Relaxed surfaces of GeSi3O8 (Cc)

Miller indices refer to the conventional cell with roughly a = 7.2 Å, b = 12.6 Å, c = 7.3 Å, beta = 120.3°. A slab's termination, or an adsorbate's site, needn't be the most stable one. Unless it was free, the lattice is the bulk crystal's, which may come from another functional.

A (010) slab (4 Ge, 32 O and 12 Si atoms), relaxed in r2SCAN:
48
Lattice="7.1856 0 0 3.4688 6.309 0 0 0 26.3443" pbc="T T F"
O 5.545 2.597 7.11
O 8.23 6.233 7.892
O 2.41 1.633 8.285
Si 5.971 3.443 8.307
O 5.671 5.117 8.304
O 2.793 4.274 8.567
Si 9.561 5.791 8.573
Ge 3.194 0.151 8.697
O 7.583 3.396 8.738
Si 1.884 2.956 9.036
O 6.979 0.441 9.461
O 5.229 2.988 9.744
O 3.717 0.188 10.393
O 2.057 2.768 10.647
Ge 7.044 0.3 11.244
Si 5.567 3.047 11.294
O 9.613 5.161 11.537
O 6.516 4.3 11.685
Si 6.464 5.908 11.731
O 1.465 0.126 11.791
O 6.323 1.721 11.867
Si 2.637 3.588 11.917
O 4.189 3.203 12.134
O 3.725 0.118 13.06
O 1.867 3.273 13.284
O 6.047 0.049 14.21
Si 4.495 0.434 14.428
O 4.464 4.875 14.477
Si 8.323 2.753 14.613
O 6.792 3.28 14.553
O 1.189 1.146 14.659
O 4.285 2.007 14.807
Ge 5.185 3.454 15.1
Si 3.709 6.202 15.05
O 7.384 5.923 15.697
O 1.859 3.342 15.951
O 10.557 6.143 16.6
O 5.121 3.596 16.883
Si 7.212 6.11 17.308
O 2.255 0.242 17.606
Ge 8.522 3.305 17.647
O 4.652 1.12 17.777
Si 4.234 2.637 17.771
Si 0.644 0.288 18.038
O 7.529 1.963 18.04
O 7.737 4.788 18.059
O 2.903 3.079 18.453
O 3.687 5.752 19.234

A (010) slab (4 Ge, 32 O and 12 Si atoms), relaxed in r2SCAN with the first 20 atoms held:
48
Lattice="7.1856 0 0 3.4688 6.309 0 0 0 25.2529" pbc="T T F"
O 1.774 2.834 10.585
O 3.616 0.32 10.686
Ge 6.989 0.228 11.272
Si 5.497 2.965 11.26
O 6.369 4.28 11.619
O 9.5 5.151 11.693
O 6.212 1.652 11.876
O 4.038 3.131 11.919
Si 2.48 3.549 11.866
Si 6.33 5.87 11.916
O 1.341 0.094 12.044
O 1.761 3.062 13.209
O 7.088 6.217 13.282
O 6.668 3.248 14.446
Si 4.338 0.394 14.624
Si 8.188 2.715 14.575
O 4.354 4.806 14.615
O 9.365 6.285 14.572
O 4.173 1.997 14.798
O 1.042 1.125 14.871
O 5.332 3.014 7.02
O 3.556 6.266 6.96
O 4.934 0.036 8.195
O 7.634 3.193 8.349
Si 6.055 3.542 8.345
Si 9.951 5.874 8.296
O 2.621 1.658 8.368
O 5.87 5.152 8.579
O 2.816 4.284 8.655
Ge 3.391 0.228 8.923
Si 1.915 2.976 8.951
O 7.194 0.338 9.571
O 5.375 2.834 9.669
Ge 5.125 3.393 15.091
Si 3.633 6.128 15.234
O 8.889 3.423 15.889
O 7.115 5.994 15.928
O 3.474 5.975 16.834
O 5.255 3.456 16.9
Si 7.123 6.059 17.54
Ge 8.498 3.295 17.592
Si 4.268 2.583 17.754
O 4.609 1.066 17.944
O 2.226 0.088 18.14
O 7.561 1.953 18.132
O 7.806 4.762 18.202
Si 0.558 0.262 18.298
O 2.947 3.173 18.346

A (001) slab (8 Ge, 64 O and 24 Si atoms), relaxed in r2SCAN with the first 42 atoms held:
96
Lattice="7.2201 0 0 0.0408 12.482 0 0 0 26.4933" pbc="T T F"
O 0.334 2.533 11.294
Si 2.846 4.939 11.318
O 3.964 8.774 11.294
Si 6.476 11.18 11.318
Ge 7.083 4.195 11.465
Ge 3.494 10.436 11.465
O 1.266 5.217 11.614
O 4.897 11.458 11.614
O 3.696 6.2 11.815
O 0.106 12.441 11.815
O 2.436 1.1 11.936
O 6.066 7.341 11.936
Si 3.746 2.058 11.987
Si 0.157 8.299 11.987
O 3.274 3.6 12.118
O 6.904 9.841 12.118
Si 0.844 1.298 12.21
Si 4.475 7.539 12.21
O 6.103 4.351 12.877
O 2.514 10.592 12.877
O 4.682 1.666 13.247
O 1.092 7.907 13.247
O 0.607 1.605 13.777
O 4.237 7.846 13.777
O 2.205 5.606 14.442
O 5.835 11.847 14.442
Si 6.082 4.645 14.466
Si 2.493 10.886 14.466
Ge 4.594 0.608 14.613
Ge 1.005 6.849 14.613
O 6.636 6.15 14.762
O 3.046 12.391 14.762
O 4.565 4.544 14.963
O 0.975 10.785 14.963
Si 0.9 2.417 15.135
O 2.387 3.068 15.084
Si 4.53 8.658 15.135
O 6.017 9.309 15.084
O 7.024 3.601 15.266
O 3.435 9.842 15.266
Si 3.015 4.544 15.358
Si 6.646 10.785 15.358
O 0.237 0.118 7.383
O 1.637 2.914 7.804
O 2.246 11.044 7.788
O 4.654 4.888 7.857
O 4.26 2.313 8.037
O 0.214 9.239 7.992
Si 0.851 1.453 8.243
Ge 0.511 10.989 8.215
Ge 3.276 3.692 8.3
O 6.975 6.613 8.465
O 2.273 7.648 8.546
O 4.322 9.573 8.679
Si 5.622 5.74 8.91
Si 0.676 7.93 8.863
Si 3.74 8.19 8.933
Si 2.993 11.907 8.935
O 4.531 12.421 8.867
O 6.642 1.813 8.957
O 2.02 0.78 9.148
Si 5.07 1.452 9.141
O 4.634 6.95 9.39
O 2.862 4.551 9.745
O 6.856 11.112 9.735
O 6.075 4.735 10.121
O 2.516 11.052 10.244
O 0.781 8.155 10.489
O 4.632 1.91 10.638
O 4.995 1.601 15.995
O 1.195 7.89 15.987
O 0.902 1.355 16.341
O 4.467 7.535 16.347
O 2.701 4.995 16.859
O 6.36 11.14 16.891
O 6.585 5.387 17.549
Si 4.9 1.846 17.615
Ge 5.39 6.716 17.643
Si 0.906 8.162 17.563
Ge 1.729 1.488 17.875
O 3.318 2.145 17.936
O 1.491 9.684 17.871
O 6.569 7.993 17.996
O 5.689 3.201 18.089
O 3.989 10.794 18.078
Si 2.44 10.895 18.145
Si 7.158 4.009 18.316
Si 2.519 5.734 18.29
O 5.355 0.53 18.399
O 1.912 7.225 18.374
Si 5.638 11.378 18.363
O 1.768 12.293 18.43
O 0.679 2.559 18.697
O 4.117 6.036 18.701
O 1.313 4.829 18.96
O 6.288 10.707 19.568

A (22-1) slab (8 Ge, 64 O and 24 Si atoms), relaxed in r2SCAN with the first 43 atoms held:
96
Lattice="7.2201 0 0 0.1375 12.5956 0 0 0 27.9662" pbc="T T F"
O 1.455 0.1 11.701
O 4.628 3.128 11.651
O 0.347 6.076 11.656
O 6.093 0.272 12.238
O 2.48 9.72 12.177
Ge 1.936 5.914 12.353
O 6.998 3.228 12.793
Ge 6.289 9.055 12.76
O 5.309 10.464 12.942
Si 5.406 3.498 12.997
Si 2.084 0.346 13.182
O 5.33 7.68 13.19
O 3.77 12.546 13.174
O 5.169 5.059 13.334
O 2.295 7.308 13.304
Si 5.288 12.047 13.266
O 2.024 4.528 13.384
Si 2.051 8.894 13.501
O 1.938 1.906 13.572
Si 1.088 3.261 13.752
O 0.472 9.184 13.784
O 4.896 2.559 14.214
Si 5.462 6.402 14.172
O 1.41 12.005 14.227
O 6.949 6.339 14.821
O 2.902 9.367 14.771
O 5.841 12.315 14.776
O 0.616 3.363 15.297
O 4.367 6.51 15.358
Ge 0.21 12.153 15.472
Ge 4.425 2.698 15.88
O 5.272 9.467 15.913
O 3.445 4.107 16.062
Si 3.68 9.737 16.117
O 3.467 1.323 16.31
O 1.907 6.189 16.294
Si 0.357 6.584 16.302
O 0.431 0.951 16.424
Si 3.424 5.69 16.386
O 0.298 10.766 16.504
O 3.443 11.298 16.454
Si 0.188 2.537 16.62
O 0.212 8.144 16.692
O 1.618 5.868 6.454
Si 1.779 5.46 7.948
O 1.585 3.8 8.189
O 3.21 5.994 8.61
O 5.915 10.264 8.728
O 4.695 3.298 8.95
O 0.67 6.18 8.991
Ge 5.039 11.665 9.55
Ge 1.068 2.97 9.61
O 1.441 9.701 9.652
O 4.582 0.72 9.835
O 0.096 1.48 9.921
Si 7.097 9.989 9.859
Si 3.865 6.481 9.968
Si 4.129 2.538 10.145
O 5.465 6.264 10.096
Si 6.956 5.639 10.169
O 3.731 10.781 10.242
O 7.11 4.038 10.315
O 3.509 8.087 10.276
O 6.88 11.571 10.36
O 2.51 2.439 10.467
Si 2.808 9.497 10.561
Si 0.012 0.385 11.065
O 6.628 8.999 11.055
O 3.19 5.667 11.216
Si 6.582 9.509 16.852
Si 3.634 0.033 17.247
O 5.788 2.852 17.289
O 6.767 5.724 17.436
O 3.533 8.919 17.602
O 3.875 5.83 17.911
O 1.077 2.829 17.963
O 5.179 12.51 18.08
O 2.487 0.498 18.254
O 5.961 9.661 18.359
Ge 5.464 5.92 18.577
Si 2.099 1.925 18.866
O 3.482 2.829 18.949
Si 4.63 8.856 18.85
Si 5.097 3.002 18.962
O 5.262 7.432 19.386
O 1.902 11.141 19.412
O 5.582 4.433 19.515
Si 5.417 0.173 19.66
O 5.701 1.778 19.789
O 1.401 1.319 20.221
O 4.024 9.463 20.25
O 6.862 12.065 20.248
Si 1.216 12.287 20.409
Ge 3.199 10.95 20.587
O 4.35 12.27 20.588
O 2.015 11.684 21.751

A (130) slab (6 Ge, 48 O and 18 Si atoms), relaxed in r2SCAN with the first 31 atoms held:
72
Lattice="7.3224 0 0 1.8099 11.1988 0 0 0 26.4877" pbc="T T F"
O 1.917 2.733 10.987
Si 5.478 7.515 11.019
O 4.102 1.371 11.596
O 3.351 10.75 11.576
O 6.723 1.829 11.799
O 7.572 10.548 11.833
Si 1.785 6.137 12.008
Si 5.492 0.895 12.274
O 3.25 5.677 12.526
O 1.528 7.658 12.527
O 7.957 5.17 12.595
O 5.749 7.344 12.618
Si 3.609 10.66 13.18
O 5.579 4.263 13.259
O 5.073 10.007 13.412
Ge 3.958 4.645 13.729
O 1.745 0.93 13.809
O 3.062 3.172 13.791
Si 7.073 4.566 13.798
O 5.406 0.971 13.87
Ge 5.781 8.504 13.917
O 2.458 9.753 13.856
Si 1.574 8.412 13.965
O 7.763 3.188 14.292
O 7.402 8.797 14.447
Si 1.831 2.381 14.479
O 7.026 5.616 15.036
O 2.264 7.436 15.056
O 3.925 5.414 15.293
O 4.885 7.894 15.259
Si 5.46 1.003 15.468
O 3.613 0.003 6.892
Si 3.653 0.063 8.462
O 3.372 1.579 9.059
O 6.94 10.858 9.084
O 4.348 10.298 9.185
O 1.916 9.42 9.809
O 6.956 3.817 9.921
Ge 7.607 9.777 10.244
Ge 0.364 2.119 10.284
Si 5.602 4.473 10.283
O 6.685 8.306 10.329
Si 3.416 9.686 10.319
O 4.268 3.678 10.393
O 5.439 6.019 10.405
O 1.762 6.104 10.437
Si 3.377 2.292 10.485
O 4.076 8.285 10.847
Si 3.686 6.942 15.347
O 5.092 2.529 15.936
O 2.123 2.232 16.041
O 6.231 11.098 15.971
O 6.911 0.785 16.449
Si 7.211 5.513 16.673
O 3.828 10.088 16.658
O 1.367 4.882 16.935
O 8.522 9.066 16.95
O 7.016 6.993 17.221
O 6.056 4.55 17.274
Ge 2.253 10.355 17.265
Si 5.295 10.716 17.303
Ge 2.068 3.32 17.388
Si 5.084 3.268 17.401
O 6.019 9.353 17.839
O 3.645 3.788 17.893
Si 7.342 8.414 17.998
Si 7.101 1.495 18.14
O 3.179 0.754 18.188
O 5.7 2.185 18.443
O 0.89 2.606 18.423
O 0.151 0.049 18.744
O 7.944 8.251 19.427

A (021) slab (6 Ge, 48 O and 18 Si atoms), relaxed in r2SCAN with the first 27 atoms held:
72
Lattice="7.1997 0 0 0.1379 8.878 0 0 0 27.0565" pbc="T T F"
Ge 0.105 3.221 11.229
O 5.629 3.639 11.406
O 0.298 8.061 11.389
Ge 1.974 8.236 11.808
Si 6.173 7.289 11.912
Si 4.305 3.112 12.175
O 2.597 6.691 12.256
O 5.207 8.386 12.627
O 0.728 2.764 12.772
O 3.532 4.338 12.849
O 6.558 6.14 12.979
O 2.022 0.47 13.137
O 4.689 2.038 13.317
Si 2.863 5.654 13.467
Si 5.247 0.609 13.807
Si 0.994 1.547 13.801
O 6.819 0.77 14.155
O 1.488 5.295 14.242
Si 7.115 5.642 14.404
O 3.891 6.311 14.548
O 6.309 4.314 14.856
O 4.44 0.15 15.132
O 1.663 2.157 15.12
O 6.938 6.815 15.513
Ge 3.705 7.634 15.668
O 3.76 3.595 15.828
O 2.029 8.052 15.845
O 6.739 6.115 6.781
O 4.123 4.164 6.943
Ge 5.979 4.259 7.249
O 6.241 2.461 7.588
O 1.535 4.27 8.016
Si 6.746 7.225 7.979
O 7.047 8.841 8.041
Si 3.081 3.751 8.059
O 5.172 7.134 8.505
O 3.064 2.248 8.608
Si 6.425 1.37 8.777
O 5.764 4.663 9.013
O 0.763 6.66 9.01
O 3.262 5.217 9.323
Si 1.491 5.281 9.313
Si 4.841 5.901 9.483
O 5.051 0.981 9.596
Si 3.512 1.335 9.92
O 0.227 1.974 9.959
O 2.67 0.004 10.359
O 1.03 4.608 10.688
O 5.192 6.476 10.918
O 3.324 2.421 11.102
Ge 5.457 3.776 16.299
Si 2.558 2.657 16.36
Si 0.709 7.513 16.629
O 6.075 2.202 16.71
O 4.54 7.146 17.065
O 2.923 1.388 17.24
O 7.156 8.739 17.315
O 1.672 3.607 17.463
O 5.71 4.851 17.613
O 1.061 6.293 17.63
Si 6.261 1.139 17.939
Si 4.787 6.08 18.275
Si 1.827 5.136 18.368
O 3.377 5.294 18.544
Si 3.314 0.727 18.727
O 4.924 0.802 18.721
O 2.786 8.215 18.964
O 7.173 1.813 19.112
Ge 1.35 2.779 19.25
O 5.521 6.703 19.514
O 2.769 1.965 19.733
O 1.147 4.451 19.691

A (111) slab (6 Ge, 48 O and 18 Si atoms), relaxed in r2SCAN with the first 24 atoms held:
72
Lattice="7.2201 0 0 -1.7669 11.3814 0 0 0 23.6856" pbc="T T F"
O 3.405 5.291 10.403
O 0.997 3.163 10.541
O 5.527 0.887 10.629
Si 5.421 8.151 11.215
O 3.368 2.28 11.273
O 1.266 0.73 11.531
O -0.312 7.581 11.532
O 2.254 9.38 11.467
Si 1.776 2.266 11.612
O 5.29 9.686 11.707
Si 4.678 1.51 11.846
Si 3.384 5.925 11.889
O 4.326 7.237 11.979
O 1.866 6.284 12.248
O -0.494 5.111 12.401
Si 0.317 6.503 12.577
Ge -0.972 10.822 12.593
O 5.614 2.533 12.678
O 4.206 0.298 12.808
Si 2.01 10.121 12.882
O 3.937 4.835 12.968
O 1.538 2.877 13.087
Ge 5.526 4.17 13.231
O 0.431 10.052 13.283
O -0.447 10.109 6.895
O 4.958 8.717 7.057
O 1.713 5.372 7.837
O -0.196 7.294 7.919
O 2.369 0.98 8.044
O 0.783 4.22 8.013
O 4.694 6.108 7.958
O 5.046 1.311 8.125
Si 5.437 7.605 8.091
Si 3.6 1.921 8.161
Si -0.321 10.924 8.237
O 3.505 3.475 8.265
Si 1.002 6.618 8.708
O 0.08 0.166 8.848
O 3.19 10.244 8.984
Ge 4.394 4.817 9.055
Si 5.757 0.229 9.166
O 2.078 7.723 9.174
O 0.413 10.147 9.487
O 5.822 3.904 9.595
Si 0.205 4.202 9.598
O 5.171 8.063 9.639
Ge 1.931 9.35 9.769
O 0.451 5.745 9.969
O 7.086 0.166 13.855
O 2.883 9.269 13.92
O 0.174 7.075 14.073
O 5.34 8.68 14.619
Si 1.896 3.027 14.66
O 3.461 2.446 14.834
O 5.575 4.539 14.93
O 3.661 6.782 15.027
Si 3.758 8.495 15.08
O 1.779 4.508 15.174
Si 4.147 1.117 15.349
Si -0.622 7.86 15.252
Si 0.015 0.686 15.387
O 0.911 2.029 15.461
O 5.671 1.163 15.693
O 1.446 11.332 15.72
Si 4.789 5.73 15.771
O 0.43 8.775 16.03
O 5.98 6.723 16.249
O -1.212 10.995 16.432
Ge 2.148 5.75 16.498
O 3.385 9.03 16.512
O 3.844 5.074 16.881
Ge 0.424 10.308 16.931
